Relaxed structures: Fm-3m Cs2TeCl6(111) on R-3m Bi2Te2S(0001)

1 cell of Cs2TeCl6(111) on 3 of Bi2Te2S(0001), with [10-1] along [10-10]; the film is strained by +0.5% and +0.5% in the plane and −0.1% along its normal. The learned potential PET-MAD placed the film on the substrate, for up to three pairs of terminations. DFT then relaxed up to 6 Å on each side of the interface, with the rest of the substrate held and the rest of the film rigid, and the same atoms of each slab alone.

The interface (18 Bi, 24 Cl, 8 Cs, 9 S and 22 Te atoms), relaxed in r2SCAN+rVV10:
81
Lattice="0 7.3771 0 -6.3888 -3.6886 0 0 0 64.8" pbc="T T F"
Te -6.383 -3.685 6.511
Te -4.253 0.003 6.511
Te -2.124 3.692 6.511
Bi -4.254 -2.454 8.283
Bi -6.384 1.235 8.283
Bi -2.124 1.235 8.283
S -6.384 -1.227 10.025
S -2.125 -1.227 10.025
S -4.254 2.462 10.025
Bi -4.259 0 11.749
Bi 0 0 11.749
Bi -2.13 3.689 11.749
Te -4.259 -2.459 13.527
Te -2.13 1.23 13.527
Te 0 4.918 13.527
Te -2.13 -1.23 16.706
Te -4.259 2.459 16.706
Te 0 2.459 16.706
Bi -4.259 0 18.483
Bi 0 0 18.483
Bi -2.13 3.689 18.483
S -4.259 -2.459 20.213
S -2.13 1.23 20.213
S 0 4.918 20.213
Bi -2.13 -1.23 21.943
Bi -4.259 2.459 21.943
Bi 0 2.459 21.943
Te -4.259 0 23.72
Te 0 0 23.72
Te -2.13 3.689 23.72
Te -4.259 -2.459 26.9
Te -2.13 1.23 26.9
Te 0 4.918 26.9
Bi -2.13 -1.23 28.677
Bi -4.259 2.459 28.677
Bi 0 2.459 28.677
S -4.266 -0.008 30.408
S -2.128 3.691 30.408
S 0 7.376 30.407
Bi -4.292 -2.477 32.142
Bi -6.364 1.209 32.141
Bi -2.132 1.269 32.133
Te -2.131 -1.219 33.853
Te -4.258 2.451 33.936
Te -0.007 2.452 33.926
Cl -2.146 2.056 37.334
Cl -5.386 3.934 37.319
Cl -5.36 0.211 37.373
Cs -2.174 5.711 37.591
Te -0.042 2.053 38.766
Cl -4.37 -1.654 40.304
Cl -1.073 0.256 40.286
Cs -4.304 2.045 40.326
Cl -1.078 3.828 40.315
Cl -3.248 0.244 43.331
Cl -6.381 2.03 43.333
Cs -0.039 2.043 43.307
Cl -3.266 3.855 43.331
Te -4.296 2.045 44.803
Cl -5.331 0.23 46.27
Cl -2.21 2.057 46.271
Cl -5.352 3.845 46.274
Cs -2.168 5.733 46.295
Cl -4.252 -1.659 49.319
Cl -1.137 0.167 49.317
Cs -4.298 2.043 49.293
Cl -1.119 3.933 49.317
Te -2.167 5.734 50.789
Cl -3.223 0.156 52.26
Cs -0.038 2.044 52.281
Cl -3.202 3.918 52.256
Cl -0.08 5.745 52.257
Cl -5.395 0.156 55.328
Cl -2.115 2.037 55.331
Cl -5.391 3.934 55.327
Cs -2.177 5.727 55.265
Te -0.041 2.042 56.837
Cs -4.304 2.042 58.183
Cl -4.317 -1.637 58.27
Cl -1.095 0.212 58.266
Cl -1.102 3.865 58.269

The strained slab of Fm-3m Cs2TeCl6(111) alone (24 Cl, 8 Cs and 4 Te atoms), relaxed in r2SCAN+rVV10:
36
Lattice="0 7.3771 0 -6.3888 -3.6886 0 0 0 34.56" pbc="T T F"
Cl -5.375 0.185 6.811
Cl -2.148 2.045 6.81
Cl -5.372 3.905 6.804
Cs -2.169 5.728 6.911
Te -0.039 2.044 8.239
Cl -4.35 -1.648 9.748
Cl -1.078 0.241 9.747
Cs -4.298 2.043 9.813
Cl -1.076 3.838 9.754
Cl -3.245 0.243 12.817
Cl -6.378 2.029 12.819
Cs -0.036 2.042 12.793
Cl -3.263 3.854 12.817
Te -4.293 2.044 14.289
Cl -5.328 0.228 15.756
Cl -2.207 2.055 15.757
Cl -5.349 3.843 15.76
Cs -2.165 5.731 15.781
Cl -4.248 -1.66 18.805
Cl -1.134 0.165 18.803
Cs -4.295 2.042 18.779
Cl -1.115 3.931 18.803
Te -2.164 5.732 20.275
Cl -3.22 0.155 21.745
Cl -3.198 3.917 21.741
Cl -0.077 5.744 21.743
Cs -0.035 2.043 21.767
Cl -5.392 0.155 24.814
Cl -2.112 2.036 24.817
Cl -5.388 3.933 24.813
Cs -2.174 5.725 24.75
Te -0.038 2.041 26.323
Cs -4.3 2.041 27.669
Cl -4.314 -1.638 27.756
Cl -1.092 0.211 27.751
Cl -1.099 3.864 27.755
